Relaxed structures: Fm-3m Ba2MgWO6(100) on C2/m Al2O3(100)

1 cell of Ba2MgWO6(100) on 2 of Al2O3(100), with [01-1] along [001]; the film is strained by +1.7% and −1.8% in the plane and +0.3% along its normal. The learned potential PET-MAD placed the film on the substrate, for up to three pairs of terminations. DFT then relaxed up to 6 Å on each side of the interface, with the rest of the substrate held and the rest of the film rigid, and the same atoms of each slab alone.

The strained slab of Fm-3m Ba2MgWO6(100) alone (10 Ba, 5 Mg, 30 O and 5 W atoms), relaxed in r2SCAN+rVV10:
50
Lattice="0 5.6097 0 -5.8057 0 0 0 0 32" pbc="T T F"
O -4.24 1.387 6.838
O -1.56 1.386 6.837
O -4.24 4.354 6.838
O -1.56 4.354 6.838
Mg -5.803 2.871 6.852
W -2.9 0.065 7.018
Ba -5.803 0.066 8.779
O -2.9 0.066 8.844
Ba -2.901 2.87 8.819
O -5.803 2.87 8.936
Mg -2.901 0.066 10.934
O -4.429 1.52 10.878
O -1.372 1.52 10.878
W -5.804 2.87 10.875
O -4.429 4.221 10.878
O -1.372 4.221 10.878
O -5.804 2.871 12.808
Ba -5.804 0.066 12.908
Ba -2.901 2.871 12.893
O -2.901 0.066 12.993
W -2.901 0.066 14.925
O -4.278 1.418 14.925
O -1.524 1.418 14.925
Mg -5.804 2.871 14.925
O -4.277 4.324 14.925
O -1.524 4.324 14.925
Ba -5.804 0.066 16.942
O -2.901 0.066 16.857
O -5.804 2.871 17.042
Ba -2.901 2.87 16.957
Mg -2.901 0.066 18.974
O -4.427 1.519 18.974
O -1.375 1.519 18.974
W -5.804 2.871 18.974
O -4.427 4.223 18.974
O -1.375 4.222 18.974
O -5.804 2.869 20.896
Ba -5.803 0.067 21
Ba -2.9 2.872 20.977
O -2.901 0.066 21.085
W -2.901 0.067 23.019
O -4.272 1.413 23.025
O -1.527 1.412 23.025
O -4.272 4.327 23.025
O -1.529 4.325 23.022
Mg -5.804 2.871 23.12
Ba -5.801 0.066 24.974
O -2.899 0.063 24.952
Ba -2.89 2.873 24.986
O -0.01 2.868 25.166

The interface (32 Al, 10 Ba, 5 Mg, 78 O and 5 W atoms), relaxed in r2SCAN+rVV10:
130
Lattice="0 5.6097 0 -5.8057 0 0 0 0 56" pbc="T T F"
O -4.354 1.139 7.17
O -1.451 1.139 7.17
O -4.355 4.311 7.194
O -1.452 4.311 7.194
Al -2.902 5.534 7.428
Al 0 5.534 7.428
Al -4.354 2.719 8.008
Al -1.451 2.719 8.008
O -5.805 2.703 9.023
O -2.902 2.703 9.023
O -5.805 5.559 9.247
O -2.902 5.559 9.247
Al -4.354 5.522 10.214
Al -1.451 5.522 10.214
Al -5.805 2.798 10.905
Al -2.902 2.798 10.905
O -4.354 3.965 10.997
O -1.451 3.965 10.997
O -4.353 1.454 11.103
O -1.451 1.454 11.103
O -2.903 2.636 12.851
O 0 2.636 12.851
O -2.903 0.106 12.979
O 0 0.106 12.979
Al -4.354 1.284 13.021
Al -1.451 1.284 13.021
Al -2.903 4.162 13.789
Al 0 4.162 13.789
O -4.354 4.113 14.771
O -1.451 4.113 14.771
O -4.354 1.406 14.88
O -1.451 1.406 14.88
Al -2.903 1.357 15.861
Al 0 1.357 15.861
Al -4.354 4.235 16.629
Al -1.451 4.235 16.629
O -2.903 5.413 16.671
O 0 5.413 16.671
O -2.903 2.883 16.799
O 0 2.883 16.799
O -4.354 4.061 18.553
O -1.451 4.061 18.553
O -4.354 1.531 18.681
O -1.451 1.531 18.681
Al -2.903 2.709 18.723
Al 0 2.709 18.723
Al -4.354 5.587 19.491
Al -1.451 5.587 19.491
O -2.903 5.538 20.472
O 0 5.538 20.472
O -2.903 2.831 20.581
O 0 2.831 20.581
Al -4.354 2.782 21.563
Al -1.451 2.782 21.563
Al -2.903 0.05 22.331
Al 0 0.05 22.331
O -4.354 1.228 22.373
O -1.451 1.228 22.373
O -4.354 4.308 22.501
O -1.451 4.308 22.501
O -5.795 5.484 24.261
O -2.912 5.484 24.261
O -5.796 2.97 24.38
O -2.91 2.97 24.38
Al -4.353 4.144 24.443
Al -1.45 4.133 24.427
Al -5.75 1.412 25.176
Al -2.954 1.412 25.175
O -1.45 1.375 26.065
O -4.352 1.379 26.216
O -4.353 4.235 26.345
O -1.449 4.239 26.304
Al -2.886 4.218 27.309
Al -0.014 4.218 27.312
Al -1.449 1.403 27.804
O -2.85 0.149 28.237
O -0.048 0.15 28.238
O -2.85 2.664 28.213
O -0.049 2.664 28.214
Al -4.351 1.408 28.423
O -4.349 1.421 30.285
Ba -4.337 4.221 30.593
Ba -1.432 1.415 30.754
O -1.435 4.216 30.778
Mg -4.338 1.416 32.589
O -2.821 2.861 32.642
O -0.05 2.861 32.644
W -1.435 4.22 32.644
O -2.82 5.579 32.639
O -0.05 5.579 32.641
O -1.436 4.221 34.59
Ba -1.435 1.415 34.71
Ba -4.338 4.221 34.665
O -4.338 1.415 34.773
O -5.714 0.064 36.7
O -2.961 0.064 36.7
W -4.338 1.416 36.7
O -5.714 2.767 36.7
O -2.961 2.767 36.7
Mg -1.435 4.22 36.7
O -4.338 1.415 38.632
Ba -1.435 1.415 38.717
Ba -4.338 4.22 38.732
O -1.435 4.22 38.817
Mg -4.338 1.416 40.749
O -2.811 2.869 40.749
O -0.058 2.869 40.749
W -1.435 4.22 40.749
O -2.812 5.572 40.749
O -0.058 5.572 40.749
O -1.435 4.22 42.681
Ba -1.435 1.415 42.781
Ba -4.338 4.22 42.766
O -4.338 1.416 42.866
Mg -1.436 4.22 44.743
O -5.711 0.065 44.793
O -2.965 0.063 44.793
W -4.338 1.416 44.801
O -5.711 2.765 44.793
O -2.962 2.763 44.795
O -4.338 1.414 46.736
O -1.431 4.219 46.828
Ba -1.432 1.415 46.858
Ba -4.334 4.222 46.896
W -1.432 4.219 48.659
Mg -4.335 1.417 48.823
O -2.773 2.898 48.835
O -0.091 2.897 48.834
O -2.773 5.541 48.832
O -0.092 5.54 48.84

The strained slab of Fm-3m Ba2MgWO6(100) alone (10 Ba, 5 Mg, 30 O and 5 W atoms), relaxed in r2SCAN+rVV10:
50
Lattice="0 5.6097 0 -5.8057 0 0 0 0 32" pbc="T T F"
O -4.433 1.396 6.84
Ba -1.351 1.418 7.005
Ba -4.322 4.237 7.027
O -1.408 4.228 7.043
Mg -4.326 1.419 8.88
O -2.8 2.873 8.957
O -0.055 2.877 8.987
W -1.428 4.223 8.976
O -2.799 5.573 8.963
O -0.057 5.569 8.994
O -1.444 4.221 10.912
Ba -1.432 1.417 11.029
Ba -4.333 4.222 11.005
O -4.328 1.419 11.098
O -5.71 0.066 13.025
O -2.957 0.066 13.025
W -4.333 1.418 13.025
O -5.71 2.769 13.025
O -2.957 2.769 13.025
Mg -1.431 4.223 13.025
O -4.333 1.418 14.957
Ba -1.431 1.418 15.042
Ba -4.333 4.222 15.057
O -1.431 4.223 15.142
Mg -4.333 1.418 17.074
O -2.807 2.871 17.074
O -0.054 2.871 17.074
W -1.431 4.223 17.074
O -2.807 5.574 17.074
O -0.054 5.574 17.074
O -1.431 4.223 19.006
Ba -1.431 1.417 19.106
Ba -4.333 4.222 19.091
O -4.333 1.418 19.191
O -5.707 0.067 21.119
O -2.961 0.065 21.118
W -4.334 1.418 21.126
O -5.707 2.767 21.118
O -2.958 2.765 21.12
Mg -1.432 4.222 21.069
O -4.334 1.416 23.061
Ba -1.428 1.417 23.183
Ba -4.33 4.224 23.221
O -1.427 4.221 23.154
W -1.428 4.221 24.984
Mg -4.331 1.419 25.148
O -2.769 2.901 25.161
O -0.087 2.899 25.16
O -2.768 5.543 25.158
O -0.088 5.542 25.166

The interface (32 Al, 10 Ba, 5 Mg, 78 O and 5 W atoms), relaxed in r2SCAN+rVV10:
130
Lattice="0 5.6097 0 -5.8057 0 0 0 0 57.6" pbc="T T F"
O -4.354 1.139 7.161
O -1.451 1.139 7.161
O -4.355 4.311 7.186
O -1.452 4.311 7.186
Al -2.902 5.534 7.419
Al 0 5.534 7.419
Al -4.354 2.719 7.999
Al -1.451 2.719 7.999
O -5.805 2.703 9.014
O -2.902 2.703 9.014
O -5.805 5.559 9.238
O -2.902 5.559 9.238
Al -4.354 5.522 10.205
Al -1.451 5.522 10.205
Al -5.805 2.798 10.896
Al -2.902 2.798 10.896
O -4.354 3.965 10.989
O -1.451 3.965 10.989
O -4.353 1.454 11.094
O -1.451 1.454 11.094
O -2.903 2.636 12.842
O 0 2.636 12.842
O -2.903 0.106 12.97
O 0 0.106 12.97
Al -4.354 1.284 13.012
Al -1.451 1.284 13.012
Al -2.903 4.162 13.78
Al 0 4.162 13.78
O -4.354 4.113 14.762
O -1.451 4.113 14.762
O -4.354 1.406 14.871
O -1.451 1.406 14.871
Al -2.903 1.357 15.852
Al 0 1.357 15.852
Al -4.354 4.235 16.62
Al -1.451 4.235 16.62
O -2.903 5.413 16.662
O 0 5.413 16.662
O -2.903 2.883 16.791
O 0 2.883 16.791
O -4.354 4.061 18.544
O -1.451 4.061 18.544
O -4.354 1.531 18.672
O -1.451 1.531 18.672
Al -2.903 2.709 18.714
Al 0 2.709 18.714
Al -4.354 5.587 19.482
Al -1.451 5.587 19.482
O -2.903 5.538 20.464
O 0 5.538 20.464
O -2.903 2.831 20.573
O 0 2.831 20.573
Al -4.354 2.782 21.554
Al -1.451 2.782 21.554
Al -2.903 0.05 22.322
Al 0 0.05 22.322
O -4.354 1.228 22.364
O -1.451 1.228 22.364
O -4.354 4.308 22.492
O -1.451 4.308 22.492
O -2.889 5.483 24.25
O -0.015 5.483 24.25
O -2.89 2.976 24.367
O -0.014 2.976 24.367
Al -4.355 4.134 24.433
Al -1.452 4.149 24.439
Al -2.845 1.415 25.145
Al -0.059 1.415 25.145
O -4.355 1.373 26.005
O -1.452 1.38 26.203
O -4.355 4.233 26.315
O -1.452 4.235 26.346
Al -5.8 4.215 27.333
Al -2.909 4.215 27.333
Al -4.355 1.405 27.729
O -5.739 0.171 28.205
O -2.97 0.171 28.204
O -5.742 2.639 28.185
O -2.967 2.639 28.184
Al -1.452 1.401 28.314
O -1.452 1.395 30.273
Ba -4.356 1.374 30.559
W -1.453 1.383 32.181
O -2.868 0.042 32.257
O -0.038 0.042 32.257
O -2.87 2.718 32.263
O -0.036 2.718 32.263
Mg -4.356 4.184 32.465
O -1.453 1.38 34.142
Ba -1.453 4.186 34.229
Ba -4.356 1.38 34.329
O -4.356 4.186 34.425
Mg -1.453 1.38 36.344
O -5.732 2.833 36.344
O -2.979 2.833 36.344
W -4.356 4.185 36.344
O -5.733 5.536 36.344
O -2.979 5.537 36.344
O -4.356 4.185 38.276
Ba -4.356 1.38 38.376
Ba -1.453 4.185 38.362
O -1.453 1.38 38.462
O -2.83 0.028 40.394
O -0.076 0.028 40.394
W -1.453 1.38 40.394
O -2.83 2.732 40.393
O -0.076 2.732 40.394
Mg -4.356 4.185 40.393
O -1.453 1.38 42.326
Ba -4.356 1.38 42.411
Ba -1.453 4.185 42.425
O -4.356 4.185 42.511
Mg -1.453 1.38 44.443
O -5.732 2.833 44.443
O -2.979 2.833 44.443
W -4.356 4.185 44.443
O -5.733 5.536 44.443
O -2.979 5.537 44.443
O -4.356 4.182 46.357
Ba -4.357 1.381 46.469
Ba -1.453 4.185 46.545
O -1.452 1.38 46.632
Mg -4.355 4.185 48.312
O -2.894 0.042 48.556
O -0.009 0.041 48.553
W -1.453 1.38 48.629
O -2.894 2.717 48.554
O -0.009 2.717 48.554
Ba -4.359 1.38 50.289
O -1.449 1.383 50.447

The strained slab of Fm-3m Ba2MgWO6(100) alone (10 Ba, 5 Mg, 30 O and 5 W atoms), relaxed in r2SCAN+rVV10:
50
Lattice="0 5.6097 0 -5.8057 0 0 0 0 33.6" pbc="T T F"
O -1.451 1.367 6.736
Ba -4.366 1.365 6.91
O -2.899 0.029 8.626
O -0.014 0.029 8.629
W -1.458 1.367 8.56
O -2.899 2.703 8.626
O -0.014 2.703 8.629
Mg -4.36 4.171 8.883
O -1.457 1.366 10.552
Ba -1.456 4.172 10.642
Ba -4.361 1.366 10.73
O -4.359 4.171 10.83
Mg -1.457 1.366 12.751
O -5.736 2.819 12.751
O -2.983 2.819 12.751
W -4.359 4.171 12.751
O -5.736 5.523 12.751
O -2.983 5.523 12.751
O -4.359 4.171 14.683
Ba -4.359 1.366 14.783
Ba -1.457 4.171 14.768
O -1.457 1.366 14.868
O -2.833 0.014 16.8
O -0.08 0.014 16.8
W -1.457 1.366 16.8
O -2.833 2.718 16.8
O -0.08 2.718 16.8
Mg -4.359 4.171 16.8
O -1.457 1.366 18.732
Ba -4.359 1.366 18.817
Ba -1.457 4.171 18.832
O -4.359 4.171 18.917
Mg -1.457 1.366 20.849
O -5.736 2.819 20.849
O -2.983 2.819 20.849
W -4.359 4.171 20.849
O -5.736 5.523 20.849
O -2.983 5.523 20.849
O -4.359 4.169 22.764
Ba -4.361 1.367 22.875
O -1.455 1.366 23.038
Ba -1.457 4.171 22.951
Mg -4.358 4.171 24.719
O -2.897 0.028 24.962
O -0.012 0.027 24.959
W -1.457 1.366 25.035
O -2.897 2.703 24.96
O -0.013 2.703 24.96
Ba -4.362 1.366 26.695
O -1.453 1.369 26.853
